Relaxed structures from a DFT study of interstitial Co in YAl3N4 (Cm)

They can include metastable forms and reference structures, such as a clean host or a free molecule. Learned potentials proposed many of the starting structures, and made any amorphous part.

A periodic cell (Al27CoN36Y9, charge -1), relaxed in r2SCAN:
73
Lattice="0 -9.8123 0 9.1326 0 5.0285 -8.6343 -4.9061 5.0669" pbc="T T T"
Y 0.095 -6.499 0.114
Y 0.045 -3.165 0.052
Y 0.092 -0.016 0.057
N -0.005 -8.206 1.391
N -0.03 -4.789 1.384
N 0.077 -1.581 1.481
Al 1.748 -8.123 2.1
Co 3.623 -5.853 2.206
Al 1.652 -4.769 2.176
Al 1.798 -1.574 2.18
Al -1.419 -11.41 2.565
Al -1.399 -8.187 2.576
Al -1.412 -4.861 2.569
N -1.261 -6.522 3.505
N 4.928 -4.953 3.533
N 4.709 -1.73 3.469
N -1.329 -9.794 3.602
N 4.984 -8.389 3.623
N -1.34 -3.226 3.575
N -4.719 -13.049 3.954
N 1.229 -11.42 4.049
N -4.725 -9.799 3.954
N 1.206 -8.152 3.97
N -4.649 -6.523 3.99
N 1.106 -4.842 4.027
N 7.264 -3.279 4.018
N 7.321 -0.119 4.031
N 7.188 -6.608 4.056
Al -5.65 -11.423 4.393
Al -5.561 -8.15 4.503
Al 0.337 -6.52 4.528
Al -5.529 -4.896 4.497
Al 6.335 -1.685 4.515
Al 0.331 -9.778 4.551
Al 0.302 -3.238 4.578
Al 6.47 -8.36 4.736
Al 6.421 -4.853 4.664
Y 3.233 -8.117 4.896
Y 3.168 -4.942 4.887
Y 3.196 -11.435 5.087
Y -2.733 -6.603 5.109
Y -2.843 -13.083 5.186
Y -2.873 -9.938 5.242
N -6.329 -11.436 6.199
N 3.357 -9.722 6.338
N 3.348 -6.53 6.332
N 3.365 -3.329 6.327
N -2.546 -4.959 6.449
N -2.191 -11.548 6.476
N -2.556 -8.229 6.45
N -5.937 -8.066 6.517
N 5.979 -1.626 6.541
N -5.834 -14.67 6.602
N 0.169 -9.759 6.555
N 6.019 -8.186 6.631
N 0.096 -6.562 6.552
N 6.01 -4.892 6.602
N 0.188 -3.356 6.574
Al 5.023 -6.527 7.15
Al 5.023 -3.275 7.145
Al -0.523 -11.476 7.196
Al 5.017 -9.783 7.162
Al -0.851 -8.199 7.192
Al -0.834 -4.943 7.194
Al 1.897 -9.737 7.465
Al -4.068 -8.283 7.532
Al 1.886 -6.545 7.471
Al 1.916 -3.337 7.467
Al -3.995 -4.978 7.598
Al -3.103 -11.613 8.042
N 1.867 -11.443 8.335
N 1.993 -8.147 8.49
N 2.027 -4.933 8.49

A periodic cell (Al27CoN36Y9, charge -1, atomic moments summing to 1.7 μB), relaxed in r2SCAN:
73
Lattice="0 -9.8123 0 9.1326 0 5.0285 -8.6343 -4.9061 5.0669" pbc="T T T"
Y 0.065 -3.291 0.04
N 0.18 -4.991 1.346
N 0.173 -1.601 1.349
N 0.017 -8.211 1.437
N 2.774 -9.76 2.216
N 2.795 -6.643 2.198
Al 1.82 -4.959 2.217
Al 1.815 -1.622 2.221
Al 1.564 -8.257 2.427
Al -1.341 -4.947 2.442
Al -1.344 -1.62 2.446
Al -1.423 -8.189 2.54
Al 4.661 -9.79 2.594
Al 4.715 -6.588 2.61
N -1.256 -3.287 3.389
N -1.329 -9.859 3.516
N -1.316 -6.519 3.506
N 4.856 -4.898 3.464
N 4.853 -1.669 3.464
N 4.961 -8.191 3.57
N -4.478 -3.247 3.645
N -4.7 -9.79 3.811
N -4.702 -6.513 3.845
Al -5.536 -11.498 3.877
N 1.175 -11.48 4.048
N 1.196 -4.902 4.042
Al -5.528 -4.785 3.957
N 1.03 -8.192 4.191
Al -5.572 -8.161 4.364
Al 6.451 -4.932 4.466
Al 0.318 -3.287 4.478
Al 6.445 -1.623 4.463
Al 0.256 -9.857 4.587
Al 6.514 -8.184 4.559
Al 0.269 -6.52 4.575
Y 3.179 -8.166 4.83
Y 3.233 -4.944 4.938
Y 3.218 -1.581 4.926
Y -2.725 -13.091 5.071
Y -8.345 -11.544 5.057
Y -2.868 -9.862 5.083
Y -2.845 -6.507 5.077
Y -8.369 -4.866 5.052
Co -5.516 -12.819 5.824
N 3.399 -3.261 6.224
N 3.355 -9.738 6.262
N 3.358 -6.601 6.273
N -2.536 -11.463 6.446
N -2.583 -8.187 6.36
N -2.572 -4.906 6.443
N 6.074 -4.939 6.419
N 0.006 -3.282 6.436
N 6.075 -1.598 6.418
N 0.031 -9.803 6.53
N 6.062 -8.169 6.523
N 0.029 -6.549 6.527
N -5.813 -8.197 6.599
Al 5.172 -3.267 6.884
Al 5.071 -9.757 7.003
Al 5.066 -6.575 7.022
Al -0.889 -8.179 7.136
Al -0.828 -11.45 7.18
Al -0.854 -4.911 7.172
Al 1.785 -3.27 7.213
Al 1.816 -9.752 7.331
Al 1.823 -6.576 7.344
Al -3.981 -8.186 7.559
N 1.918 -11.44 8.123
N 1.941 -4.891 8.151
N 1.946 -8.166 8.414
N -1.336 -8.182 9.018
N -1.233 -11.453 9.072
N -1.24 -4.915 9.065

A periodic cell (Al27CoN36Y9, charge -1), relaxed in r2SCAN:
73
Lattice="0 -9.8123 0 9.1326 0 5.0285 -8.6343 -4.9061 5.0669" pbc="T T T"
N 0.157 -8.164 1.213
N 0.179 -4.967 1.21
N 0.168 -1.546 1.223
Al 1.832 -8.166 2.034
Al 1.837 -4.914 2.028
Al 1.829 -1.607 2.047
Al -1.292 -1.563 2.35
Al -1.304 -8.18 2.354
Al -1.271 -4.972 2.35
N -1.321 -3.268 3.22
N -1.194 -9.783 3.371
N 4.682 -8.16 3.418
N -1.158 -6.568 3.372
N 4.608 -4.864 3.488
N 4.615 -1.621 3.513
N 1.294 -8.161 3.903
N 7.054 -6.483 3.936
N 1.23 -4.871 3.868
N 1.219 -1.626 3.866
N -4.559 -9.824 3.968
N -4.504 -6.669 3.98
N -4.635 -3.341 4.001
N 7.18 -3.246 3.959
Al 0.292 -3.248 4.309
Al 0.383 -9.789 4.413
Al 6.283 -8.157 4.435
Al 0.419 -6.531 4.407
Al -5.493 -8.233 4.466
Al 6.251 -4.875 4.486
Al 6.275 -1.607 4.461
Al -5.406 -11.397 4.612
Al -5.353 -5.096 4.684
Y -2.643 -9.712 5.033
Y 3.207 -8.238 5.019
Y -2.599 -6.556 5.032
Y -2.597 -13.045 5.088
Y 3.104 -4.917 5.096
Y 3.074 -1.762 5.153
N -0.391 -3.254 6.116
N -2.726 -11.336 6.364
N 3.389 -9.867 6.36
N 0.007 -9.707 6.426
N 3.402 -6.598 6.36
N -2.699 -4.938 6.37
N 3.748 -3.376 6.387
N -5.844 -8.171 6.494
N 6.041 -8.202 6.461
N -2.613 -8.124 6.457
N 0.108 -6.492 6.513
N 6.133 -4.995 6.483
N 6.114 -1.585 6.465
N -5.814 -11.441 6.552
N -5.802 -4.917 6.578
Al -1.039 -11.324 7.146
Al 5.092 -9.838 7.103
Al 5.113 -6.582 7.106
Al -0.947 -4.854 7.077
Al 5.419 -3.301 7.106
Co 0.946 -12.378 7.175
Al -0.892 -8.119 7.155
Al 1.875 -9.919 7.441
Al -4.106 -8.143 7.543
Al 1.949 -6.615 7.502
Al -4.107 -11.405 7.55
Al -4.091 -4.918 7.558
Al 2.839 -3.443 7.954
N 2.018 -8.272 8.444
N 2.236 -11.497 8.509
N 2.292 -5.124 8.601
N -1.482 -4.886 8.949
Y 0.49 -11.482 9.86
Y 0.548 -4.851 9.874
Y 0.512 -8.164 10.061

A periodic cell (Al54CoN72Y18, charge +3), relaxed in r2SCAN:
145
Lattice="-6.4205 -3.2708 -10.0826 -5.9223 -11.4476 0.0128 -11.8446 6.5415 0.0256" pbc="T T T"
Y -18.261 -3.249 -10.051
Y -12.353 -1.654 -10.051
Y -12.312 -14.628 -10.005
Y -12.312 -8.258 -10
Y -12.334 -4.937 -10.047
N -18.076 -8.183 -8.722
N -12.169 -6.596 -8.714
N -18.122 -4.904 -8.713
N -12.172 -3.291 -8.712
N -18.078 -1.605 -8.715
N -12.171 -0.008 -8.72
N -18.091 1.697 -8.71
N -12.087 -12.953 -8.588
N -12.087 -9.938 -8.588
N -15.402 -9.819 -8.575
N -21.291 -8.243 -8.606
N -9.447 -8.105 -8.622
N -15.431 -6.541 -8.583
N -9.499 -4.899 -8.588
N -15.434 -3.275 -8.586
N -9.48 -1.631 -8.582
N -15.428 0.001 -8.595
N -21.434 -4.904 -8.501
Al -10.254 -9.659 -7.993
Al -16.395 -8.161 -7.961
Al -22.095 -6.691 -7.966
Al -10.464 -6.514 -7.969
Al -16.407 -4.901 -7.974
Al -10.483 -3.287 -7.96
Al -16.38 -1.633 -7.968
Al -10.491 -0.001 -7.977
Al -16.381 1.61 -7.965
Al -13.721 -9.752 -7.603
Al -19.514 -8.219 -7.581
Al -13.671 -6.535 -7.611
Al -7.735 -4.897 -7.62
Al -13.66 -3.28 -7.602
Al -7.796 -1.692 -7.611
Al -19.516 -1.584 -7.58
Al -13.656 -0.013 -7.608
Co -11.621 -11.446 -7.468
Al -19.525 -4.904 -7.539
N -13.356 -11.445 -6.631
N -13.543 -8.182 -6.617
N -19.493 -6.562 -6.615
N -7.593 -6.508 -6.624
N -13.532 -4.921 -6.622
N -7.613 -3.258 -6.622
N -19.488 -3.243 -6.619
N -13.529 -1.642 -6.623
N -13.513 1.612 -6.618
N -11.044 -9.929 -6.133
N -16.972 -8.174 -6.097
N -11.031 -6.571 -6.106
N -17.007 -4.902 -6.109
N -11.033 -3.286 -6.098
N -16.966 -1.622 -6.096
N -5.115 -1.513 -6.142
N -10.999 -0.01 -6.101
N -16.944 1.674 -6.095
Al -11.951 -8.165 -5.582
Al -17.856 -6.547 -5.572
Al -11.931 -4.916 -5.584
Al -17.85 -3.252 -5.58
Al -6.021 -3.275 -5.588
Al -11.92 -1.644 -5.588
Al -17.833 0.022 -5.569
Al -11.911 1.62 -5.581
Al -11.879 -11.446 -5.227
Y -9.056 -0.007 -5.064
Y -9.091 -9.81 -4.99
Y -15.055 -8.176 -4.994
Y -9.1 -6.521 -5.013
Y -15.06 -4.904 -5.034
Y -9.121 -3.273 -4.993
Y -15.029 -1.636 -5.011
Y -15.008 1.632 -5.004
Y -15.009 4.903 -4.962
N -8.987 -8.167 -3.675
N -14.915 -6.529 -3.669
N -14.911 -3.284 -3.667
N -8.978 -1.601 -3.681
N -14.903 0 -3.652
N -8.983 1.6 -3.693
N -8.985 -11.443 -3.641
N -12.234 -8.199 -3.566
N -6.307 -6.527 -3.565
N -12.228 -4.914 -3.555
N -8.963 -4.9 -3.646
N -6.301 -3.242 -3.567
N -12.236 -1.643 -3.554
N -12.233 1.628 -3.558
N -14.906 3.261 -3.641
N -18.173 -6.539 -3.55
N -18.174 -3.266 -3.55
N -6.31 0.002 -3.42
Al -7.274 -8.163 -2.956
Al -13.203 -6.535 -2.94
Al -19.103 -4.905 -2.888
Al -7.257 -4.9 -2.916
Al -13.197 -3.278 -2.941
Al -7.303 -1.651 -2.88
Al -13.189 -0.006 -2.929
Al -7.307 1.656 -2.89
Al -13.184 3.263 -2.919
Al -10.462 -8.172 -2.556
Al -16.399 -6.547 -2.558
Al -10.468 -4.903 -2.564
Al -16.401 -3.285 -2.581
Al -4.537 -3.261 -2.554
Al -10.469 -1.629 -2.565
Al -16.393 0.02 -2.571
Al -10.469 1.615 -2.571
Al -4.498 0.003 -2.488
N -10.342 -6.537 -1.575
N -16.303 -4.91 -1.551
N -4.442 -4.9 -1.561
N -10.33 -3.27 -1.582
N -16.28 -1.637 -1.597
N -4.395 -1.636 -1.553
N -10.348 -0.006 -1.573
N -10.345 3.261 -1.603
N -10.334 -9.795 -1.547
N -7.849 -8.168 -1.08
N -13.768 -6.549 -1.081
N -13.781 -3.274 -1.06
N -7.859 1.639 -1.055
N -13.744 3.276 -1.056
N -7.799 -4.908 -1.035
N -7.846 -1.641 -1.043
N -13.778 -0.002 -1.049
N -1.884 0.015 -1.048
Al -8.734 -6.53 -0.569
Al -14.644 -4.928 -0.588
Al -14.657 -1.637 -0.621
Al -14.632 1.659 -0.571
Al -8.739 3.271 -0.562
Al -8.729 -9.803 -0.548
Al -8.725 -3.275 -0.536
Al -2.78 -1.634 -0.539
Al -8.741 -0.004 -0.538
Y -5.933 -8.173 -0.072
Y -11.852 -6.552 0.023
Y -11.838 -3.271 0.017
Y -11.815 3.309 0.025

A periodic cell (Al54CoN72Y18, charge +1, atomic moments summing to 1.9 μB), relaxed in r2SCAN:
145
Lattice="-6.4205 -3.2708 -10.0826 -5.9223 -11.4476 0.0128 -11.8446 6.5415 0.0256" pbc="T T T"
Y -18.246 -9.831 -10.054
Y -12.222 -11.422 -10.026
Y -18.314 -6.547 -10.037
Y -18.256 -3.278 -10.033
Y -18.209 -0.023 -10.031
N -12.21 -6.497 -8.759
N -12.216 -3.297 -8.797
N -12.209 -13.111 -8.731
N -12.191 -9.764 -8.711
N -18.152 -8.191 -8.713
N -18.152 -4.914 -8.685
N -18.129 -1.649 -8.677
N -12.198 -0.052 -8.745
N -18.131 1.635 -8.705
N -15.484 -9.8 -8.615
N -21.386 -8.188 -8.596
N -9.526 -8.165 -8.602
N -15.484 -6.551 -8.588
N -21.397 -4.905 -8.594
N -9.522 -4.917 -8.587
N -15.473 -3.275 -8.61
N -9.525 -1.63 -8.553
N -15.466 -0.009 -8.615
Al -10.487 -9.788 -7.975
Al -16.449 -8.178 -7.979
Al -22.336 -6.562 -7.962
Al -10.517 -6.544 -7.98
Al -16.438 -4.91 -7.966
Al -10.53 -3.279 -8.006
Al -16.414 -1.643 -7.958
Al -10.508 0.004 -7.952
Al -16.416 1.631 -7.969
Al -13.716 -9.792 -7.654
Al -19.619 -8.195 -7.595
Al -13.697 -6.535 -7.634
Al -19.629 -4.903 -7.577
Al -7.742 -4.911 -7.596
Al -13.684 -3.279 -7.642
Al -19.611 -1.628 -7.575
Al -7.764 -1.643 -7.624
Al -13.686 -0.026 -7.64
N -13.609 -11.433 -6.726
N -13.564 -1.65 -6.65
N -13.569 -8.171 -6.644
N -19.532 -6.557 -6.594
N -7.634 -6.535 -6.611
N -13.582 -4.911 -6.646
N -19.512 -3.261 -6.578
N -7.641 -3.267 -6.628
N -13.556 1.603 -6.649
N -11.113 -3.287 -6.162
N -11.07 -9.817 -6.127
N -17.021 -8.182 -6.127
N -11.067 -6.552 -6.121
N -17.008 -4.909 -6.1
N -16.97 -1.627 -6.095
N -5.161 -1.629 -6.15
N -11.039 -0.005 -6.097
N -16.98 1.647 -6.096
Al -12.012 -11.436 -5.726
Al -11.962 -8.188 -5.613
Al -17.887 -6.555 -5.608
Al -6.012 -6.535 -5.595
Al -11.976 -4.923 -5.616
Al -17.863 -3.252 -5.589
Al -6.034 -3.264 -5.619
Al -11.953 -1.632 -5.612
Al -11.944 1.616 -5.604
Y -15.096 -8.149 -5.059
Y -9.202 -3.326 -5.085
Y -9.166 -9.814 -4.994
Y -9.139 -6.564 -5.01
Y -15.068 -4.909 -5.021
Y -15.034 -1.63 -5.013
Y -3.252 -1.589 -5.005
Y -9.064 -0.012 -4.998
Y -15.033 1.652 -5.033
N -6.734 0.033 -3.863
N -8.68 -11.417 -3.695
N -14.86 -6.546 -3.679
N -8.985 -4.912 -3.682
N -14.875 -3.28 -3.688
N -9.152 -1.722 -3.714
N -14.912 0.025 -3.678
N -9.073 1.689 -3.714
N -14.872 3.291 -3.674
N -8.921 -8.188 -3.65
N -18.05 -6.58 -3.551
N -6.296 -6.526 -3.551
N -12.22 -4.914 -3.572
N -12.287 -1.637 -3.567
N -12.262 1.637 -3.561
N -12.203 -8.2 -3.537
N -6.324 -3.277 -3.528
N -18.035 -3.225 -3.537
Al -18.821 -4.9 -3.016
Co -5.434 -0.813 -2.958
Al -7.371 1.671 -2.99
Al -7.214 -8.163 -2.911
Al -13.17 -6.548 -2.935
Al -7.294 -4.926 -2.929
Al -13.192 -3.287 -2.938
Al -7.548 -1.797 -2.893
Al -13.215 0.008 -2.928
Al -13.168 3.274 -2.928
Al -10.413 -8.154 -2.55
Al -16.318 -6.574 -2.555
Al -10.474 -4.903 -2.57
Al -4.486 -3.327 -2.589
Al -10.575 -1.652 -2.57
Al -16.376 0.011 -2.562
Al -10.515 1.638 -2.587
Al -16.314 -3.245 -2.55
Al -3.541 0.168 -2.1
N -10.324 -6.529 -1.584
N -16.28 -4.913 -1.591
N -4.392 -4.902 -1.577
N -10.406 -3.285 -1.565
N -16.226 -1.616 -1.583
N -4.284 -1.604 -1.618
N -10.382 0 -1.605
N -10.331 3.259 -1.579
N -10.132 -9.683 -1.461
N -13.759 -6.551 -1.063
N -7.863 -4.874 -1.064
N -13.794 -3.285 -1.074
N -13.752 0.002 -1.054
N -7.852 1.613 -1.107
N -7.729 -8.09 -1.013
N -7.957 -1.669 -1.042
N -1.98 0.028 -1.05
N -13.729 3.256 -1.037
Al -14.631 -1.631 -0.553
Al -8.777 0.002 -0.564
Al -8.721 3.256 -0.563
Al -8.718 -6.505 -0.543
Al -14.656 -4.923 -0.547
Al -8.805 -3.291 -0.513
Al -14.632 1.621 -0.515
Al -2.742 -1.726 -0.432
Al -8.627 -9.614 -0.34
Y -5.954 -1.637 -0.086
Y -5.892 1.62 -0.068
Y -5.927 -4.892 0.003
Y -11.847 6.53 0.019

A periodic cell (Al54CoN72Y18, charge -1), relaxed in r2SCAN:
145
Lattice="-6.4205 -3.2708 -10.0826 -5.9223 -11.4476 0.0128 -11.8446 6.5415 0.0256" pbc="T T T"
Y -18.345 -6.536 -10.018
Co -20.92 -6.155 -9.533
N -12.143 -6.616 -8.764
N -12.165 -3.306 -8.774
N -18.107 -1.682 -8.77
N -12.172 -0.002 -8.772
N -12.271 -13.132 -8.663
N -12.141 -9.925 -8.725
N -9.498 -8.261 -8.664
N -18.088 -8.187 -8.689
N -18.049 -4.918 -8.662
N -18.123 1.631 -8.727
N -15.41 -9.831 -8.611
N -15.399 -6.562 -8.602
N -9.51 -4.937 -8.645
N -15.409 -3.275 -8.597
N -9.53 -1.65 -8.619
N -15.45 0.018 -8.599
N -21.422 -8.173 -8.079
Al -16.375 -8.185 -7.979
Al -10.441 -6.6 -8.016
N -21.424 -5.078 -8.016
Al -16.358 -4.92 -7.971
Al -10.469 -3.299 -8.017
Al -16.41 -1.657 -8.013
Al -10.47 -0.005 -8.012
Al -10.47 -9.917 -7.89
Al -16.456 1.636 -7.905
Al -10.67 -13.179 -7.722
Al -13.632 -6.589 -7.657
Al -13.641 -3.291 -7.66
Al -13.647 0.001 -7.65
Al -13.643 -9.871 -7.628
Al -7.766 -4.922 -7.64
Al -19.586 -1.685 -7.638
Al -7.811 -1.657 -7.593
Al -19.57 -8.162 -7.541
Al -19.534 -4.993 -7.515
N -13.493 -8.21 -6.664
N -7.656 -6.589 -6.696
N -13.496 -4.945 -6.701
N -13.522 -1.652 -6.697
N -13.578 -11.455 -6.577
N -19.432 -3.286 -6.627
N -7.703 -3.319 -6.603
N -13.467 1.593 -6.641
N -19.331 -6.589 -6.509
N -11.058 -3.287 -6.167
N -11.026 -0.015 -6.161
N -16.879 -8.199 -6.105
N -11 -6.574 -6.143
N -16.907 -4.91 -6.09
N -16.978 -1.636 -6.148
N -17.073 1.599 -6.061
N -11.047 -9.829 -6.033
N -5.297 -1.679 -5.929
Al -11.899 -4.941 -5.667
Al -11.924 -1.635 -5.674
Al -11.901 -8.193 -5.604
Al -6.056 -6.57 -5.644
Al -17.831 -3.285 -5.628
Al -11.887 1.638 -5.633
Al -11.984 -11.446 -5.501
Al -17.771 -6.567 -5.543
Al -6.113 -3.316 -5.516
Y -15.064 1.748 -5.152
Y -20.989 -6.494 -5.086
Y -14.972 -4.933 -5.079
Y -15.035 -1.578 -5.113
Y -9.062 -9.814 -5.018
Y -14.967 -8.214 -5.036
Y -9.084 -6.534 -5.018
Y -9.19 -3.256 -4.999
Y -9.158 0.004 -5
N -14.871 -3.245 -3.813
N -14.901 0.111 -3.817
N -8.963 -11.463 -3.683
N -8.955 -8.169 -3.662
N -14.881 -6.562 -3.705
N -9.002 -4.893 -3.669
N -12.208 -1.597 -3.657
N -14.916 3.325 -3.718
N -12.221 -8.178 -3.551
N -18.131 -6.554 -3.555
N -6.382 -6.506 -3.643
N -12.206 -4.92 -3.635
N -18.193 -3.275 -3.635
N -8.991 -1.621 -3.649
N -8.977 1.636 -3.649
N -12.18 1.688 -3.621
N -6.355 -3.272 -3.513
N -6.325 0.02 -3.497
Al -13.129 -3.256 -3.106
Al -13.166 0.109 -3.1
Al -13.173 -6.556 -2.976
Al -13.208 3.295 -2.982
Al -7.237 -8.164 -2.933
Al -19.094 -4.921 -2.931
Al -7.307 -4.886 -2.924
Al -7.296 -1.625 -2.908
Al -7.282 1.64 -2.909
Al -16.435 -3.255 -2.777
Al -16.448 0.106 -2.753
Al -10.441 -8.179 -2.569
Al -16.399 -6.565 -2.635
Al -10.463 -4.909 -2.553
Al -4.545 -3.234 -2.617
Al -4.519 0.011 -2.583
Al -10.463 1.654 -2.554
Al -10.471 -1.621 -2.544
N -16.34 -1.569 -1.925
N -16.308 -4.873 -1.776
N -4.451 -4.885 -1.664
N -10.269 -9.803 -1.583
N -10.316 -6.554 -1.572
N -10.378 -3.269 -1.569
N -4.399 -1.615 -1.601
N -10.338 3.302 -1.586
N -10.381 0.017 -1.546
N -13.727 -3.229 -1.332
N -13.748 0.119 -1.299
Al -14.628 -1.523 -1.176
N -13.769 -6.498 -1.115
N -7.839 -4.908 -1.058
N -1.836 -0.001 -1.079
N -13.766 3.284 -1.108
N -7.704 -8.178 -1.036
N -7.866 -1.629 -1.05
N -7.846 1.659 -1.047
Al -14.643 -4.824 -0.941
Al -2.779 -1.62 -0.585
Al -14.664 1.653 -0.644
Al -8.733 3.302 -0.552
Al -8.647 -9.804 -0.546
Al -8.683 -6.57 -0.541
Al -8.749 -3.279 -0.541
Al -8.749 0.01 -0.528
Y -5.657 -8.273 -0.014
Y -11.846 -6.516 0.017
Y -5.89 -5.003 0.004
Y -17.637 -4.903 0.023
Y -5.909 -1.688 -0.008
Y -11.959 -0.075 0.016
Y -5.877 1.619 -0.015
Y -11.855 3.259 0.007

A periodic cell (Al54CoN72Y18, atomic moments summing to 1 μB), relaxed in r2SCAN:
145
Lattice="-6.4205 -3.2708 -10.0826 -5.9223 -11.4476 0.0128 -11.8446 6.5415 0.0256" pbc="T T T"
Y -12.362 -11.436 -10.068
Y -12.349 -8.181 -10.051
Y -18.216 -9.783 -10.046
Y -12.249 -4.933 -9.991
N -18.141 -4.823 -8.762
N -18.139 -1.622 -8.803
N -12.217 -0.014 -8.759
N -18.132 1.596 -8.764
N -12.231 -13.08 -8.74
N -12.244 -9.812 -8.698
N -18.131 -8.118 -8.738
N -12.213 -6.581 -8.661
N -12.215 -3.248 -8.694
N -15.482 -9.806 -8.605
N -21.417 -8.162 -8.641
N -9.556 -8.186 -8.622
N -15.461 -6.53 -8.593
N -21.409 -4.894 -8.614
N -9.573 -4.894 -8.605
N -9.548 -1.634 -8.62
N -15.458 -0.01 -8.613
N -15.42 -3.293 -8.52
Al -10.526 -9.811 -7.986
Al -16.433 -8.149 -7.976
Al -10.497 -6.561 -7.957
Al -22.365 -6.534 -7.989
Al -16.456 -4.898 -7.97
Al -10.502 -3.251 -7.957
Al -16.453 -1.637 -8.011
Al -10.511 -0.003 -8
Al -16.43 1.632 -7.981
Al -19.65 -8.144 -7.669
Al -19.626 -4.873 -7.651
Al -7.765 -4.921 -7.662
Al -13.721 -9.809 -7.583
Al -13.706 -6.547 -7.574
Al -13.666 -3.266 -7.556
Al -19.602 -1.635 -7.649
Al -7.775 -1.644 -7.628
Al -13.699 -0.001 -7.641
N -13.627 1.661 -6.764
N -19.514 -6.519 -6.669
N -7.641 -6.545 -6.677
N -7.634 -3.294 -6.668
N -13.61 -11.467 -6.607
N -13.627 -8.174 -6.565
N -13.542 -4.903 -6.595
N -19.51 -3.258 -6.638
N -13.565 -1.609 -6.611
N -17.029 -1.64 -6.161
N -5.169 -1.639 -6.171
N -11.098 0.022 -6.158
N -11.1 -9.817 -6.119
N -17.024 -8.162 -6.14
N -11.054 -6.545 -6.094
N -17.006 -4.904 -6.119
N -11.055 -3.249 -6.089
N -16.953 1.629 -6.117
Al -12.034 1.65 -5.725
Al -11.971 -11.466 -5.616
Al -11.969 -8.167 -5.595
Al -17.911 -6.533 -5.623
Al -11.934 -4.903 -5.571
Al -17.9 -3.271 -5.616
Al -6.012 -3.292 -5.634
Al -11.96 -1.61 -5.588
Al -17.868 0.011 -5.619
Y -9.172 -13.028 -5.081
Y -15.119 -1.675 -5.061
Y -9.161 -9.794 -5.048
Y -9.109 -6.546 -5.037
Y -15.072 -4.942 -5.024
Y -9.1 -3.27 -5.027
Y -9.197 -0.012 -5.016
Y -14.971 1.644 -4.989
Y -15.149 -8.253 -4.938
N -12.689 1.604 -3.896
N -8.959 -11.42 -3.699
N -8.958 -8.181 -3.692
N -14.87 -6.571 -3.673
N -8.989 -4.912 -3.691
N -14.902 -3.293 -3.69
N -8.938 -1.637 -3.669
N -15.017 -0.068 -3.708
N -8.65 1.556 -3.717
N -15.049 3.355 -3.703
N -18.191 -6.481 -3.573
N -6.347 -6.544 -3.595
N -18.144 -3.252 -3.564
N -6.347 -3.288 -3.585
N -6.186 -0.063 -3.581
N -12.13 -8.152 -3.549
N -12.226 -4.906 -3.543
N -12.216 -1.622 -3.528
Al -7.267 -8.179 -2.955
Al -13.301 -0.016 -2.997
Al -6.979 1.606 -3.034
Al -13.167 -6.55 -2.929
Al -19.115 -4.866 -2.935
Al -7.289 -4.919 -2.944
Al -13.203 -3.268 -2.94
Al -7.232 -1.654 -2.923
Al -13.401 3.392 -2.908
Co -11.403 2.332 -2.834
Al -10.408 -8.157 -2.563
Al -16.379 -6.533 -2.595
Al -10.459 -4.918 -2.575
Al -16.388 -3.271 -2.579
Al -4.621 -3.259 -2.588
Al -10.41 -1.681 -2.552
Al -16.453 -0.012 -2.581
Al -4.486 -0.028 -2.582
Al -9.501 1.443 -2.13
N -10.366 -9.815 -1.599
N -10.324 -6.541 -1.585
N -16.26 -4.921 -1.603
N -4.472 -4.913 -1.62
N -10.309 -3.306 -1.58
N -16.303 -1.649 -1.581
N -4.434 -1.626 -1.584
N -10.188 3.233 -1.609
N -10.109 -0.183 -1.446
N -7.861 -8.19 -1.082
N -7.837 -4.941 -1.073
N -13.779 -3.254 -1.076
N -13.818 0.011 -1.109
N -1.929 0.01 -1.089
N -7.905 1.577 -1.063
N -13.727 -6.522 -1.048
N -7.722 -1.738 -1.022
N -13.89 3.306 -1.028
Al -8.741 -9.814 -0.555
Al -8.726 -6.551 -0.556
Al -14.652 -4.89 -0.562
Al -2.862 -4.902 -0.585
Al -14.684 -1.623 -0.568
Al -8.706 -3.317 -0.541
Al -2.84 -1.607 -0.542
Al -8.676 3.349 -0.46
Al -8.62 -0.208 -0.343
Y -11.836 0.039 -0.12
Y -11.87 3.269 -0.109
Y -17.752 -4.907 0.025
Y -11.839 -3.223 -0.003
Y -5.942 1.618 0
